Relaxed crystal structures

La3GdO (Pm-3m), relaxed in r2SCAN+rVV10:
{"group": "Pm-3m", "cell": {"a": 5.173}, "sites": [["La", "3c", 0, 0.5, 0.5], ["Gd", "1a", 0, 0, 0], ["O", "1b", 0.5, 0.5, 0.5]]}

La2Th3 (I4/mmm), relaxed in r2SCAN+rVV10:
{"group": "I4/mmm", "cell": {"a": 3.561, "c": 25.607}, "sites": [["Th", "2a", 0, 0, 0], ["Th", "4e", 0, 0, 0.202], ["La", "4e", 0, 0, 0.3991]]}

La2Th3 (R-3m), relaxed in r2SCAN+rVV10:
{"group": "R-3m", "cell": {"a": 3.566, "c": 44.11}, "sites": [["La", "6c", 0, 0, 0.4005], ["Th", "3a", 0, 0, 0], ["Th", "6c", 0, 0, 0.199]]}

La2Th3 (I4/mmm), relaxed in r2SCAN+rVV10:
{"group": "I4/mmm", "cell": {"a": 3.559, "c": 25.968}, "sites": [["Th", "2a", 0, 0, 0], ["La", "4e", 0, 0, 0.1927], ["Th", "4e", 0, 0, 0.4046]]}

La2Pu3 (I4/mmm), relaxed in r2SCAN+rVV10:
{"group": "I4/mmm", "cell": {"a": 3.334, "c": 24.876}, "sites": [["Pu", "2a", 0, 0, 0], ["La", "4e", 0, 0, 0.1899], ["Pu", "4e", 0, 0, 0.4128]]}

La2Th2Pu (I4/mmm), relaxed in r2SCAN+rVV10:
{"group": "I4/mmm", "cell": {"a": 3.568, "c": 24.787}, "sites": [["Pu", "2a", 0, 0, 0], ["La", "4e", 0, 0, 0.1869], ["Th", "4e", 0, 0, 0.4127]]}

La2Th2Pu (Immm), relaxed in r2SCAN+rVV10:
{"group": "Immm", "cell": {"a": 3.554, "b": 4.944, "c": 17.979}, "sites": [["Pu", "2a", 0, 0, 0], ["La", "4i", 0, 0, 0.1951], ["Th", "4i", 0, 0, 0.4079]]}

LaTh2 (P-3m1), relaxed in r2SCAN+rVV10:
{"group": "P-3m1", "cell": {"a": 3.562, "c": 8.799}, "sites": [["La", "1a", 0, 0, 0], ["Th", "2d", "1/3", "2/3", 0.3379]]}

LaScSb (I4/mmm), no spin, relaxed in r2SCAN+rVV10:
{"group": "I4/mmm", "cell": {"a": 4.525, "c": 16.694}, "sites": [["La", "4e", 0, 0, 0.3246], ["Sc", "4c", 0, 0.5, 0], ["Sb", "4e", 0, 0, 0.1222]]}

La5As4H (I4/m), relaxed in r2SCAN:
{"group": "I4/m", "cell": {"a": 9.656, "c": 6.108}, "sites": [["H", "2a", 0, 0, 0], ["La", "2b", 0, 0, 0.5], ["As", "8h", 0.2024, 0.4012, 0], ["La", "8h", 0.3054, 0.103, 0]]}

La5CeTh9 (P3m1), relaxed in r2SCAN+rVV10:
{"group": "P3m1", "cell": {"a": 3.564, "c": 43.873}, "sites": [["Ce", "1a", 0, 0, 0], ["Th", "1b", "1/3", "2/3", 0.0636], ["La", "1c", "2/3", "1/3", 0.1307], ["Th", "1a", 0, 0, 0.1992], ["Th", "1b", "1/3", "2/3", 0.2639], ["La", "1c", "2/3", "1/3", 0.3318], ["Th", "1a", 0, 0, 0.3993], ["La", "1b", "1/3", "2/3", 0.4669], ["Th", "1c", "2/3", "1/3", 0.5351], ["Th", "1a", 0, 0, 0.5997], ["La", "1b", "1/3", "2/3", 0.6678], ["Th", "1c", "2/3", "1/3", 0.7353], ["La", "1a", 0, 0, 0.8028], ["Th", "1b", "1/3", "2/3", 0.8711], ["Th", "1c", "2/3", "1/3", 0.936]]}

La2Th3 (Immm), relaxed in r2SCAN+rVV10:
{"group": "Immm", "cell": {"a": 3.572, "b": 5.072, "c": 18.131}, "sites": [["Th", "2a", 0, 0, 0], ["La", "4i", 0, 0, 0.1934], ["Th", "4i", 0, 0, 0.405]]}

La2Th2Pu (I4/mmm), relaxed in r2SCAN+rVV10:
{"group": "I4/mmm", "cell": {"a": 3.567, "c": 25.554}, "sites": [["Pu", "2a", 0, 0, 0], ["Th", "4e", 0, 0, 0.2019], ["La", "4e", 0, 0, 0.3983]]}

La2Th2Pu (R-3m), relaxed in r2SCAN+rVV10:
{"group": "R-3m", "cell": {"a": 3.581, "c": 43.731}, "sites": [["La", "6c", 0, 0, 0.3999], ["Pu", "3a", 0, 0, 0], ["Th", "6c", 0, 0, 0.1992]]}

La5Th8PuAm (P3m1), relaxed in r2SCAN:
{"group": "P3m1", "cell": {"a": 3.609, "c": 44.391}, "sites": [["Pu", "1a", 0, 0, 0], ["La", "1b", "1/3", "2/3", 0.0666], ["Th", "1c", "2/3", "1/3", 0.1341], ["Th", "1a", 0, 0, 0.1983], ["La", "1b", "1/3", "2/3", 0.2649], ["Am", "1c", "2/3", "1/3", 0.334], ["La", "1a", 0, 0, 0.4038], ["Th", "1b", "1/3", "2/3", 0.4704], ["Th", "1c", "2/3", "1/3", 0.5352], ["Th", "1a", 0, 0, 0.6003], ["La", "1b", "1/3", "2/3", 0.6681], ["Th", "1c", "2/3", "1/3", 0.7359], ["Th", "1a", 0, 0, 0.8008], ["Th", "1b", "1/3", "2/3", 0.8657], ["La", "1c", "2/3", "1/3", 0.9333]]}

La2Th2Pu (R-3m), relaxed in r2SCAN:
{"group": "R-3m", "cell": {"a": 3.619, "c": 44.232}, "sites": [["La", "6c", 0, 0, 0.4], ["Pu", "3a", 0, 0, 0], ["Th", "6c", 0, 0, 0.1989]]}

La5GdTh8Pu (P3m1), relaxed in r2SCAN:
{"group": "P3m1", "cell": {"a": 3.611, "c": 44.442}, "sites": [["Pu", "1a", 0, 0, 0], ["La", "1b", "1/3", "2/3", 0.0665], ["Th", "1c", "2/3", "1/3", 0.1342], ["Th", "1a", 0, 0, 0.1983], ["La", "1b", "1/3", "2/3", 0.2645], ["Gd", "1c", "2/3", "1/3", 0.3343], ["La", "1a", 0, 0, 0.4048], ["Th", "1b", "1/3", "2/3", 0.471], ["Th", "1c", "2/3", "1/3", 0.5357], ["Th", "1a", 0, 0, 0.6005], ["La", "1b", "1/3", "2/3", 0.6685], ["Th", "1c", "2/3", "1/3", 0.7365], ["Th", "1a", 0, 0, 0.8011], ["Th", "1b", "1/3", "2/3", 0.8657], ["La", "1c", "2/3", "1/3", 0.9333]]}

La5Th8PuAm (P3m1), relaxed in r2SCAN+rVV10:
{"group": "P3m1", "cell": {"a": 3.576, "c": 43.946}, "sites": [["Pu", "1a", 0, 0, 0], ["La", "1b", "1/3", "2/3", 0.0658], ["Am", "1c", "2/3", "1/3", 0.1337], ["La", "1a", 0, 0, 0.2032], ["Th", "1b", "1/3", "2/3", 0.2699], ["Th", "1c", "2/3", "1/3", 0.3349], ["Th", "1a", 0, 0, 0.4], ["La", "1b", "1/3", "2/3", 0.4678], ["Th", "1c", "2/3", "1/3", 0.5356], ["Th", "1a", 0, 0, 0.6001], ["La", "1b", "1/3", "2/3", 0.668], ["Th", "1c", "2/3", "1/3", 0.7357], ["Th", "1a", 0, 0, 0.8008], ["Th", "1b", "1/3", "2/3", 0.8658], ["La", "1c", "2/3", "1/3", 0.9333]]}
